Relaxed crystal structures

LaAuGeH (P-3m1), relaxed in r2SCAN:
{"group": "P-3m1", "cell": {"a": 4.441, "c": 8.557}, "sites": [["La", "1a", 0, 0, 0], ["La", "1b", 0, 0, 0.5], ["Au", "2d", "1/3", "2/3", 0.2407], ["Ge", "2d", "1/3", "2/3", 0.7349], ["H", "2d", "1/3", "2/3", 0.017]]}

LiCaAuSb (F-43m), relaxed in r2SCAN:
{"group": "F-43m", "cell": {"a": 7.02}, "sites": [["Sb", "4a", 0, 0, 0], ["Ca", "4b", 0.5, 0.5, 0.5], ["Au", "4c", 0.25, 0.25, 0.25], ["Li", "4d", 0.75, 0.75, 0.75]]}

LiMgAuSb (F-43m), relaxed in r2SCAN:
{"group": "F-43m", "cell": {"a": 6.808}, "sites": [["Sb", "4a", 0, 0, 0], ["Mg", "4b", 0.5, 0.5, 0.5], ["Au", "4c", 0.25, 0.25, 0.25], ["Li", "4d", 0.75, 0.75, 0.75]]}

Li3MgPtAu3 (R-3m), relaxed in r2SCAN:
{"group": "R-3m", "cell": {"a": 8.827, "c": 5.334}, "sites": [["Pt", "3a", 0, 0, 0], ["Mg", "3b", 0, 0, 0.5], ["Au", "9e", 0.5, 0, 0], ["Li", "9d", 0.5, 0, 0.5]]}

Li3MgPdAu3 (R-3m), relaxed in r2SCAN:
{"group": "R-3m", "cell": {"a": 8.862, "c": 5.353}, "sites": [["Pd", "3a", 0, 0, 0], ["Mg", "3b", 0, 0, 0.5], ["Au", "9e", 0.5, 0, 0], ["Li", "9d", 0.5, 0, 0.5]]}

KCu4AuS2 (P4/mmm), relaxed in r2SCAN:
{"group": "P4/mmm", "cell": {"a": 3.909, "c": 9.655}, "sites": [["K", "1a", 0, 0, 0], ["Au", "1b", 0, 0, 0.5], ["S", "2h", 0.5, 0.5, 0.2002], ["Cu", "4i", 0, 0.5, 0.3185]]}

LaCu4AuP2 (P4/mmm), relaxed in r2SCAN:
{"group": "P4/mmm", "cell": {"a": 3.914, "c": 8.927}, "sites": [["La", "1a", 0, 0, 0], ["Au", "1b", 0, 0, 0.5], ["P", "2h", 0.5, 0.5, 0.1747], ["Cu", "4i", 0, 0.5, 0.3045]]}

Ca4AuIn3 (Im-3m), relaxed in PBEsol:
{"group": "Im-3m", "cell": {"a": 7.474}, "sites": [["Au", "2a", 0, 0, 0], ["In", "6b", 0, 0.5, 0.5], ["Ca", "8c", 0.25, 0.25, 0.25]]}

Sc4Au3In (Im-3m), relaxed in r2SCAN:
{"group": "Im-3m", "cell": {"a": 6.853}, "sites": [["In", "2a", 0, 0, 0], ["Au", "6b", 0, 0.5, 0.5], ["Sc", "8c", 0.25, 0.25, 0.25]]}

Sc2MgAu (Fm-3m), relaxed in PBEsol:
{"group": "Fm-3m", "cell": {"a": 6.837}, "sites": [["Au", "4a", 0, 0, 0], ["Mg", "4b", 0.5, 0.5, 0.5], ["Sc", "8c", 0.25, 0.25, 0.25]]}

Ca2AuGe (Amm2), relaxed in PBEsol:
{"group": "Amm2", "cell": {"a": 4.565, "b": 3.749, "c": 11.197}, "sites": [["Ca", "2a", 0, 0, 0.138], ["Au", "2a", 0, 0, 0.4224], ["Ca", "2b", 0.5, 0, 0.8478], ["Ge", "2b", 0.5, 0, 0.5672]]}

LaAuSiH (P-3m1), relaxed in r2SCAN:
{"group": "P-3m1", "cell": {"a": 4.349, "c": 8.596}, "sites": [["La", "1a", 0, 0, 0], ["La", "1b", 0, 0, 0.5], ["Au", "2d", "1/3", "2/3", 0.2644], ["Si", "2d", "1/3", "2/3", 0.7521], ["H", "2d", "1/3", "2/3", -0.0551]]}

YAuSiH (P3m1), relaxed in PBEsol:
{"group": "P3m1", "cell": {"a": 4.228, "c": 3.883}, "sites": [["Y", "1a", 0, 0, 0], ["Au", "1b", "1/3", "2/3", 0.4887], ["Si", "1c", "2/3", "1/3", 0.5054], ["H", "1c", "2/3", "1/3", 0.9618]]}

LaAuSiH (P3m1), relaxed in PBEsol:
{"group": "P3m1", "cell": {"a": 4.336, "c": 4.111}, "sites": [["La", "1a", 0, 0, 0], ["Au", "1b", "1/3", "2/3", 0.4899], ["Si", "1c", "2/3", "1/3", 0.5053], ["H", "1c", "2/3", "1/3", 0.9286]]}

YAuSiH (P-3m1), relaxed in r2SCAN:
{"group": "P-3m1", "cell": {"a": 4.239, "c": 8.037}, "sites": [["Y", "1a", 0, 0, 0], ["Y", "1b", 0, 0, 0.5], ["Au", "2d", "1/3", "2/3", 0.2675], ["Si", "2d", "1/3", "2/3", 0.751], ["H", "2d", "1/3", "2/3", -0.0389]]}
